Relaxed structures: β-AlGaO3/β-Al0.75In0.25GaO3 on β-Al0.25Ga1.75O3(010)

Each layer is strained to the substrate's lattice, and an alloy is one ordered cell. In a superlattice, the layers' middles were held while the interfaces relaxed.

A superlattice of the two layers (Al24Ga28In4O84), relaxed in r2SCAN:
140
Lattice="5.785 0 0 -2.9179 11.8439 0 0 0 20.8715" pbc="T T T"
Ga 4.318 1.002 0.043
O 0.165 1.852 0.025
O 2.674 1.904 0.035
O 0.063 5.972 0.008
Al -0.061 7.859 0.023
O 0.126 9.781 0.024
O 2.653 9.883 0.045
Ga -1.496 10.736 0.033
O 2.848 6.143 0.072
Al 1.297 1.792 1.538
O 1.462 3.758 1.516
O 4.365 3.907 1.505
Ga 0.049 4.953 1.532
Ga 2.92 7.212 1.546
O -1.196 7.939 1.536
O 1.267 8.062 1.535
Al 1.471 9.96 1.536
O -1.47 11.779 1.537
O 1.352 11.787 1.539
Ga 4.297 0.991 3.045
O 0.156 1.802 3.042
O 2.66 1.888 3.046
In 2.966 4.052 3.025
O 0.095 6.014 3.034
O 2.87 6.159 3.045
Al -0.05 7.885 3.039
O 0.129 9.792 3.038
O 2.653 9.865 3.04
Ga -1.502 10.727 3.037
Al 1.285 1.769 4.546
O 1.445 3.754 4.546
O 4.357 3.931 4.546
Ga 0.042 4.971 4.546
Ga 2.923 7.2 4.546
O -1.196 7.94 4.546
O 1.275 8.067 4.546
Al 1.476 9.958 4.546
O -1.468 11.759 4.546
O 1.349 11.78 4.546
Ga 4.296 0.977 6.061
O 0.158 1.787 6.061
O 2.661 1.882 6.061
In 2.958 4.048 6.061
O 0.097 6.017 6.061
O 2.87 6.165 6.061
Al -0.052 7.888 6.061
O 0.128 9.788 6.061
O 2.65 9.871 6.061
Ga -1.501 10.727 6.061
Al 1.296 1.789 7.567
O 1.461 3.757 7.589
O 4.354 3.92 7.595
Ga 0.047 4.956 7.57
Ga 2.921 7.205 7.566
O -1.194 7.934 7.573
O 1.269 8.062 7.575
Al 1.474 9.955 7.573
O -1.468 11.774 7.57
O 1.349 11.783 7.574
O 2.847 6.142 9.048
Ga 4.317 0.995 9.074
O 0.164 1.847 9.089
O 2.675 1.902 9.083
In 2.983 4.054 9.142
O 0.062 5.966 9.106
Al -0.063 7.856 9.092
O 0.124 9.777 9.093
O 2.653 9.886 9.072
Ga -1.495 10.737 9.08
Al 1.336 1.825 10.58
Ga 0.013 4.898 10.62
Ga 2.902 7.096 10.602
O -1.232 7.895 10.584
O 1.277 8.033 10.584
Al 1.479 9.953 10.574
O -1.442 11.806 10.573
O 1.356 11.801 10.583
O 1.522 3.799 10.716
O 4.238 3.964 10.801
O 2.828 5.928 12.035
Ga 4.332 1.059 12.055
O 0.199 1.867 12.068
O 2.738 2.056 12.074
Al 2.94 4.021 12.131
O 0.065 5.985 12.086
Al -0.072 7.843 12.072
O 0.123 9.769 12.072
O 2.66 9.894 12.054
Ga -1.49 10.744 12.062
O 1.503 -0.001 13.531
Al 1.377 1.868 13.531
O 1.579 3.843 13.545
Ga -0.023 4.852 13.532
Ga 2.887 7.003 13.531
O -1.264 7.86 13.536
O 1.287 8.008 13.54
Al 1.484 9.955 13.537
O 1.365 11.822 13.538
O 4.127 4.003 13.57
Ga 4.347 1.083 15.006
O 0.2 1.932 15.006
O 2.744 2.08 15.006
Al 2.944 4.032 15.006
O 0.043 5.938 15.006
O 2.824 5.905 15.006
Al -0.077 7.812 15.006
O 0.123 9.763 15.006
O 2.667 9.912 15.006
Ga -1.48 10.761 15.006
O 1.502 0.016 16.472
Al 1.382 1.89 16.472
O 1.582 3.841 16.472
O 4.126 3.99 16.472
Ga -0.021 4.839 16.472
Ga 2.888 7.005 16.472
O -1.259 7.854 16.472
O 1.285 8.002 16.472
Al 1.485 9.954 16.472
O 1.365 11.827 16.472
Ga 4.334 1.071 17.947
O 0.199 1.879 17.932
O 2.735 2.058 17.937
Al 2.937 4.025 17.884
O 0.068 5.983 17.911
Al -0.068 7.84 17.929
O 0.124 9.772 17.926
O 2.665 9.894 17.945
Ga -1.487 10.75 17.932
O 2.829 5.93 17.969
O 4.242 3.961 19.203
O 1.523 3.804 19.281
Al 1.339 1.826 19.411
Ga 0.013 4.899 19.373
Ga 2.902 7.103 19.393
O -1.232 7.9 19.411
O 1.277 8.036 19.411
Al 1.479 9.957 19.419
O -1.442 11.809 19.419
O 1.359 11.803 19.411
In 2.982 4.057 20.845
